Relaxed structures: Pnma Ir2Si(001) on P-6m2 WC(10-11)

4 cells of Ir2Si(001) on 7 of WC(10-11), with [010] along [10-1-2]; the film is strained by −3.4% and −4.7% in the plane and +6.8% along its normal. The learned potential PET-MAD placed the film on the substrate, for up to three pairs of terminations. DFT then relaxed up to 6 Å on each side of the interface, with the rest of the substrate held and the rest of the film rigid, and the same atoms of each slab alone.

The interface (49 C, 64 Ir, 32 Si and 49 W atoms), relaxed in r2SCAN+rVV10:
194
Lattice="0 7.5774 0 -10.1672 3.7887 0 0 0 43.2" pbc="T T F"
C -5.812 2.945 7.5
C -2.908 2.945 7.5
C -0.003 2.945 7.5
C -7.265 6.734 7.5
C -4.36 6.734 7.5
C -1.455 6.734 7.5
C -8.717 10.522 7.5
W -1.45 1.397 7.786
W -8.713 5.185 7.786
W -5.808 5.185 7.786
W -2.903 5.185 7.786
W -10.165 8.974 7.786
W -7.26 8.974 7.786
W -4.355 8.974 7.786
C 0 0.858 9.342
C -7.263 4.646 9.342
C -4.358 4.646 9.342
C -1.453 4.646 9.342
C -8.715 8.435 9.342
C -5.81 8.435 9.342
C -2.905 8.435 9.342
W -5.811 3.023 9.634
W -2.906 3.023 9.634
W -0.001 3.023 9.634
W -7.263 6.812 9.634
W -4.358 6.812 9.634
W -1.453 6.812 9.634
W -8.715 10.601 9.634
C -4.359 2.513 11.238
C -1.454 2.513 11.238
C -8.716 6.301 11.238
C -5.811 6.301 11.238
C -2.906 6.301 11.238
C -0.001 6.301 11.238
C -7.264 10.09 11.238
W 0 0.901 11.541
W -7.262 4.69 11.541
W -4.357 4.69 11.541
W -1.452 4.69 11.541
W -8.715 8.479 11.541
W -5.81 8.479 11.541
W -2.905 8.479 11.541
C -8.715 4.182 13.12
C -5.81 4.182 13.12
C -2.905 4.182 13.12
C 0 4.182 13.12
C -7.262 7.971 13.12
C -4.357 7.971 13.12
C -1.452 7.971 13.12
W -4.357 2.566 13.434
W -1.452 2.566 13.434
W -8.715 6.355 13.434
W -5.81 6.355 13.434
W -2.905 6.355 13.434
W 0 6.355 13.434
W -7.262 10.143 13.434
C -2.902 2.056 15.006
C -0.001 2.063 15.01
C -4.358 5.842 15.002
C -1.454 5.85 15.016
C -7.266 5.856 15.002
C -8.717 9.635 15.015
C -5.807 9.635 14.997
W -8.72 4.235 15.307
W -5.811 4.234 15.3
W -2.906 4.235 15.31
W -0.002 4.241 15.318
W -7.264 8.03 15.309
W -4.352 8.018 15.307
W -1.452 8.022 15.316
C -7.276 3.729 16.875
C -4.36 3.728 16.866
C -1.462 3.738 16.917
C -8.722 7.535 16.91
C -5.785 7.519 16.873
C -2.911 7.503 16.913
C -10.158 11.302 16.891
W -2.902 2.11 17.193
W -10.162 5.917 17.199
W -7.284 5.916 17.178
W -4.367 5.883 17.196
W -1.475 5.904 17.209
W -8.724 9.688 17.219
W -5.778 9.691 17.169
C -1.428 1.569 18.695
C -5.874 5.393 18.714
C -7.176 9.143 18.723
C -4.274 1.632 18.766
C -8.734 5.449 18.761
C -3.014 5.355 18.811
C -0.053 5.385 18.813
W -7.277 3.77 18.989
W -5.773 7.576 19.012
W -4.469 3.769 19.084
W -1.463 3.776 19.068
W -2.853 7.536 19.117
W -8.632 7.613 19.108
W -0.034 7.587 19.06
Ir -1.36 1.769 20.727
Si -8.565 5.558 20.738
Ir -6.265 5.612 20.746
Ir -6.433 9.519 20.672
Si -3.66 1.884 20.778
Ir -1.012 5.733 20.76
Si -3.342 5.564 20.971
Si -8.613 9.461 21.357
Ir -9.705 7.399 21.646
Ir -4.568 7.504 21.583
Ir -4.631 3.737 21.773
Ir -9.678 3.88 21.827
Ir -2.093 3.756 22.503
Ir -7.158 7.518 22.518
Ir -7.178 3.786 22.589
Ir -2.099 7.505 22.552
Si -1.005 1.857 23.396
Si -0.996 5.626 23.409
Si -6.085 9.418 23.385
Si -6.092 5.661 23.45
Ir -3.735 1.839 23.578
Ir -3.745 5.624 23.628
Ir -8.816 5.688 23.696
Ir -8.815 9.403 23.71
Ir -5.462 3.73 24.823
Ir -0.413 3.747 24.839
Ir -5.463 7.546 24.817
Ir -0.392 7.537 24.817
Si -3.103 3.739 24.992
Si -8.196 3.751 25.038
Si -3.12 7.53 25.008
Si -8.216 7.54 25.108
Ir -2.035 1.845 25.881
Ir -7.09 5.639 25.909
Ir -2.028 5.646 25.896
Ir -7.089 9.437 25.922
Ir -4.564 1.85 26.672
Ir -9.647 5.638 26.672
Ir -4.564 5.638 26.672
Ir -9.647 9.427 26.672
Si -5.663 3.74 27.506
Si -0.58 3.74 27.506
Si -5.663 7.529 27.506
Si -0.58 7.529 27.506
Ir -8.012 3.743 27.712
Ir -2.928 3.743 27.712
Ir -8.012 7.532 27.712
Ir -2.928 7.532 27.712
Ir -1.223 1.848 28.924
Ir -6.307 5.637 28.924
Ir -1.223 5.637 28.924
Ir -6.307 9.425 28.924
Si -3.571 1.851 29.132
Si -8.654 5.639 29.132
Si -3.571 5.639 29.132
Si -8.654 9.428 29.132
Ir -9.758 3.74 29.963
Ir -4.674 3.74 29.963
Ir -9.758 7.529 29.963
Ir -4.674 7.529 29.963
Ir -7.223 3.741 30.734
Ir -2.14 3.741 30.734
Ir -7.223 7.53 30.734
Ir -2.14 7.53 30.734
Si -1.026 1.847 31.55
Si -6.109 5.635 31.55
Si -1.026 5.635 31.55
Si -6.109 9.424 31.55
Ir -3.759 1.846 31.81
Ir -8.842 5.635 31.81
Ir -3.759 5.635 31.81
Ir -8.842 9.424 31.81
Ir -5.498 3.741 32.974
Ir -0.414 3.74 32.974
Ir -5.498 7.529 32.974
Ir -0.414 7.529 32.974
Si -8.216 3.741 33.209
Si -3.133 3.741 33.209
Si -8.216 7.529 33.209
Si -3.133 7.529 33.209
Ir -2.009 1.845 34.088
Ir -7.093 5.634 34.088
Ir -2.009 5.634 34.088
Ir -7.093 9.423 34.088
Ir -4.585 1.845 34.838
Ir -9.669 5.634 34.838
Ir -4.585 5.634 34.838
Ir -9.669 9.422 34.838
Si -5.792 3.741 35.524
Si -0.708 3.741 35.524
Si -5.792 7.529 35.524
Si -0.708 7.529 35.524
Ir -8.126 3.739 35.733
Ir -3.042 3.739 35.733
Ir -8.126 7.527 35.733
Ir -3.042 7.527 35.733

The strained slab of Pnma Ir2Si(001) alone (64 Ir and 32 Si atoms), relaxed in r2SCAN+rVV10:
96
Lattice="0 7.5774 0 -10.1672 3.7887 0 0 0 28" pbc="T T F"
Ir -1.2 1.815 6.584
Ir -6.284 5.603 6.584
Ir -1.2 5.603 6.584
Ir -6.284 9.392 6.584
Si -3.526 1.813 6.746
Si -8.61 5.602 6.746
Si -3.526 5.602 6.746
Si -8.61 9.39 6.746
Ir -9.76 3.708 7.472
Ir -4.677 3.708 7.472
Ir -9.76 7.496 7.472
Ir -4.677 7.496 7.471
Ir -7.255 3.71 8.224
Ir -2.171 3.71 8.224
Ir -7.255 7.498 8.224
Ir -2.171 7.498 8.224
Si -1.064 1.816 9.112
Si -6.147 5.605 9.112
Si -1.064 5.605 9.112
Si -6.147 9.393 9.112
Ir -3.774 1.816 9.343
Ir -8.858 5.604 9.343
Ir -3.774 5.605 9.343
Ir -8.858 9.393 9.343
Ir -5.524 3.711 10.503
Ir -0.441 3.711 10.503
Ir -5.524 7.5 10.503
Ir -0.441 7.5 10.503
Si -8.255 3.711 10.747
Si -3.171 3.711 10.747
Si -8.255 7.499 10.747
Si -3.171 7.499 10.747
Ir -2.06 1.817 11.594
Ir -7.144 5.606 11.594
Ir -2.06 5.606 11.594
Ir -7.144 9.395 11.594
Ir -4.603 1.813 12.357
Ir -9.687 5.602 12.357
Ir -4.603 5.601 12.357
Ir -9.687 9.39 12.357
Si -5.703 3.704 13.191
Si -0.619 3.703 13.191
Si -5.703 7.492 13.191
Si -0.619 7.492 13.191
Ir -8.052 3.706 13.397
Ir -2.968 3.706 13.397
Ir -8.052 7.495 13.397
Ir -2.968 7.495 13.397
Ir -1.263 1.811 14.609
Ir -6.347 5.6 14.609
Ir -1.263 5.6 14.609
Ir -6.347 9.389 14.609
Si -3.61 1.814 14.817
Si -8.694 5.602 14.817
Si -3.61 5.602 14.817
Si -8.694 9.391 14.817
Ir -9.798 3.703 15.649
Ir -4.714 3.703 15.649
Ir -9.798 7.492 15.649
Ir -4.714 7.492 15.649
Ir -7.263 3.704 16.419
Ir -2.179 3.704 16.419
Ir -7.263 7.493 16.419
Ir -2.179 7.493 16.419
Si -1.066 1.81 17.236
Si -6.149 5.598 17.236
Si -1.066 5.598 17.236
Si -6.149 9.387 17.236
Ir -3.798 1.809 17.495
Ir -8.882 5.598 17.495
Ir -3.798 5.598 17.495
Ir -8.882 9.387 17.495
Ir -5.538 3.704 18.659
Ir -0.454 3.704 18.659
Ir -5.538 7.492 18.659
Ir -0.454 7.492 18.659
Si -8.256 3.704 18.895
Si -3.172 3.704 18.895
Si -8.256 7.492 18.895
Si -3.172 7.492 18.895
Ir -2.049 1.809 19.774
Ir -7.133 5.597 19.774
Ir -2.049 5.597 19.774
Ir -7.133 9.386 19.774
Ir -4.625 1.808 20.524
Ir -9.709 5.597 20.524
Ir -4.625 5.597 20.524
Ir -9.709 9.386 20.524
Si -5.831 3.704 21.209
Si -0.748 3.704 21.209
Si -5.831 7.493 21.209
Si -0.748 7.493 21.209
Ir -8.166 3.702 21.418
Ir -3.082 3.702 21.418
Ir -8.166 7.49 21.418
Ir -3.082 7.49 21.418
